Relaxed surfaces of BaFeO3 (Pm-3m)

Miller indices refer to the conventional cell with roughly a = 4.0 Å. A slab's termination, or an adsorbate's site, needn't be the most stable one. Unless it was free, the lattice is the bulk crystal's, which may come from another functional.

A (211) slab (6 Ba, 6 Fe and 18 O atoms, net moment 23.8 μB), relaxed in r2SCAN:
30
Lattice="5.571 0 0 0 6.823 0 0 0 25.4492" pbc="T T F"
O 5.477 6.52 7.575
Ba 5.477 2.193 8.597
O 2.692 2.249 8.865
Fe 5.476 5.556 8.923
O 1.256 4.494 9.369
O 4.127 4.494 9.37
O 5.476 0.002 10.153
Fe 2.69 3.316 10.241
Ba 2.691 6.791 10.304
O 1.257 2.24 11.108
O 4.125 2.241 11.108
O 2.691 4.503 11.78
Fe 5.476 1.188 11.99
Ba 5.477 4.516 11.97
O 1.298 0 12.725
O 4.083 0 12.724
Ba 2.691 2.307 13.479
Fe 2.691 5.635 13.459
O 5.476 2.32 13.669
O 1.339 4.582 14.341
O 4.042 4.583 14.341
Ba 5.476 0.032 15.146
Fe 5.476 3.507 15.208
O 2.691 6.821 15.296
O 1.341 2.329 16.079
O 4.042 2.329 16.08
Fe 2.691 1.267 16.526
O 5.477 4.574 16.584
Ba 2.692 4.63 16.852
O 2.691 0.303 17.874

A (211) slab with H added as an adsorbate (12 Ba, 12 Fe, 1 H and 36 O atoms, net moment 48.6 μB), relaxed in r2SCAN with the first 32 atoms held:
61
Lattice="5.571 6.823 0 -5.571 6.823 0 0 0 25.4492" pbc="T T F"
O -0.094 6.52 6.325
O -0.094 13.343 6.325
Ba -0.094 2.193 7.347
Ba -0.094 9.016 7.347
O -2.879 9.072 7.615
O 2.692 9.072 7.615
Fe -0.095 5.556 7.673
Fe -0.095 12.379 7.673
O -1.444 4.494 8.12
O 1.256 4.494 8.119
O -1.444 11.317 8.12
O 1.256 11.317 8.119
O -0.095 6.825 8.903
O 5.476 6.825 8.903
Fe 2.69 3.316 8.991
Fe 2.69 10.139 8.991
Ba -2.88 6.791 9.054
Ba 2.691 6.791 9.054
O -1.446 2.241 9.858
O 1.257 2.24 9.858
O -1.446 9.064 9.858
O 1.257 9.063 9.858
O -2.88 4.503 10.53
O 2.691 4.503 10.53
Fe -0.095 1.188 10.74
Ba -0.094 4.516 10.72
Fe -0.095 8.011 10.74
Ba -0.094 11.339 10.72
O -4.273 6.823 11.475
O -1.488 6.823 11.474
O 1.298 6.823 11.475
O 4.083 6.823 11.474
Fe -2.885 5.649 12.202
Fe 2.695 5.649 12.202
Ba -2.872 9.134 12.232
Ba 2.683 9.135 12.231
O -0.094 2.289 12.386
O -0.094 9.132 12.428
O -1.509 4.605 13.141
O 1.32 4.602 13.143
O -1.531 11.414 13.086
O 1.342 11.413 13.087
Fe -0.095 3.489 13.905
Ba -0.096 6.868 13.929
Ba 5.475 6.861 13.885
Fe -0.095 10.327 13.96
O -2.897 6.847 14.053
O 2.703 6.846 14.052
O -1.53 9.162 14.829
O 1.337 9.16 14.836
O -1.526 2.371 14.886
O 1.335 2.368 14.893
Fe -2.883 8.105 15.301
Fe 2.694 8.105 15.299
O -0.095 11.419 15.339
O -0.095 4.649 15.612
Ba -2.963 4.659 15.589
Ba 2.773 4.658 15.588
H -0.097 3.958 16.284
O -2.82 7.123 16.64
O 2.665 7.125 16.64

A (211) slab with CO added as an adsorbate (12 Ba, 1 C, 12 Fe and 37 O atoms, net moment 47.8 μB), relaxed in r2SCAN with the first 32 atoms held:
62
Lattice="5.571 6.823 0 -5.571 6.823 0 0 0 25.4492" pbc="T T F"
O -0.094 6.52 6.325
O -0.094 13.343 6.325
Ba -0.094 2.193 7.347
Ba -0.094 9.016 7.347
O -2.879 9.072 7.615
O 2.692 9.072 7.615
Fe -0.095 5.556 7.673
Fe -0.095 12.379 7.673
O -1.444 4.494 8.12
O 1.256 4.494 8.119
O -1.444 11.317 8.12
O 1.256 11.317 8.119
O -0.095 6.825 8.903
O 5.476 6.825 8.903
Fe 2.69 3.316 8.991
Fe 2.69 10.139 8.991
Ba -2.88 6.791 9.054
Ba 2.691 6.791 9.054
O -1.446 2.241 9.858
O 1.257 2.24 9.858
O -1.446 9.064 9.858
O 1.257 9.063 9.858
O -2.88 4.503 10.53
O 2.691 4.503 10.53
Fe -0.095 1.188 10.74
Ba -0.094 4.516 10.72
Fe -0.095 8.011 10.74
Ba -0.094 11.339 10.72
O -4.273 6.823 11.475
O -1.488 6.823 11.474
O 1.298 6.823 11.475
O 4.083 6.823 11.474
Fe -2.883 5.639 12.217
Fe 2.69 5.64 12.207
Ba -2.876 9.135 12.224
Ba 2.689 9.125 12.243
O -0.095 2.322 12.419
O -0.084 9.142 12.416
O -1.505 4.553 13.117
O 1.359 4.607 13.066
O -1.551 11.445 13.063
O 1.321 11.371 13.11
Ba -0.099 6.857 13.915
Ba 5.469 6.855 13.89
Fe -0.08 3.504 13.95
O -2.916 6.811 14.008
Fe -0.096 10.331 13.962
O 2.683 6.83 14.08
O 1.319 2.328 14.813
O -1.486 9.19 14.759
O -1.554 2.302 14.878
O 1.371 9.125 14.894
Fe -2.858 8.094 15.243
O -0.077 4.562 15.33
Fe 2.695 8.077 15.321
O -0.089 11.403 15.338
Ba -2.848 4.639 15.608
Ba 2.688 4.612 15.628
O -2.53 7.14 16.573
O 2.702 7.101 16.655
C -1.057 9.754 17.69
O -0.126 9.236 18.056

A (211) slab (12 Ba, 12 Fe and 36 O atoms, net moment 47.7 μB), relaxed in r2SCAN with the first 32 atoms held:
60
Lattice="5.571 6.823 0 -5.571 6.823 0 0 0 25.4492" pbc="T T F"
O -0.094 6.52 6.325
O -0.094 13.343 6.325
Ba -0.094 2.193 7.347
Ba -0.094 9.016 7.347
O -2.879 9.072 7.615
O 2.692 9.072 7.615
Fe -0.095 5.556 7.673
Fe -0.095 12.379 7.673
O -1.444 4.494 8.12
O 1.256 4.494 8.119
O -1.444 11.317 8.12
O 1.256 11.317 8.119
O -0.095 6.825 8.903
O 5.476 6.825 8.903
Fe 2.69 3.316 8.991
Fe 2.69 10.139 8.991
Ba -2.88 6.791 9.054
Ba 2.691 6.791 9.054
O -1.446 2.241 9.858
O 1.257 2.24 9.858
O -1.446 9.064 9.858
O 1.257 9.063 9.858
O -2.88 4.503 10.53
O 2.691 4.503 10.53
Fe -0.095 1.188 10.74
Ba -0.094 4.516 10.72
Fe -0.095 8.011 10.74
Ba -0.094 11.339 10.72
O -4.273 6.823 11.475
O -1.488 6.823 11.474
O 1.298 6.823 11.475
O 4.083 6.823 11.474
Fe -2.881 5.635 12.211
Fe 2.691 5.64 12.206
Ba -2.879 9.135 12.221
Ba 2.69 9.125 12.242
O -0.096 2.321 12.42
O -0.09 9.143 12.418
O -1.508 4.555 13.112
O 1.36 4.611 13.071
O -1.549 11.436 13.069
O 1.323 11.379 13.109
Ba -0.095 6.857 13.902
Ba 5.472 6.856 13.895
Fe -0.088 3.507 13.957
O -2.888 6.814 14.022
Fe -0.099 10.33 13.961
O 2.689 6.827 14.076
O 1.317 2.343 14.802
O -1.504 9.177 14.787
O -1.556 2.304 14.877
O 1.366 9.13 14.879
Fe -2.876 8.095 15.247
O -0.085 4.572 15.334
Fe 2.691 8.077 15.319
O -0.101 11.401 15.335
Ba -2.874 4.636 15.609
Ba 2.692 4.617 15.603
O -2.8 7.141 16.605
O 2.692 7.093 16.651
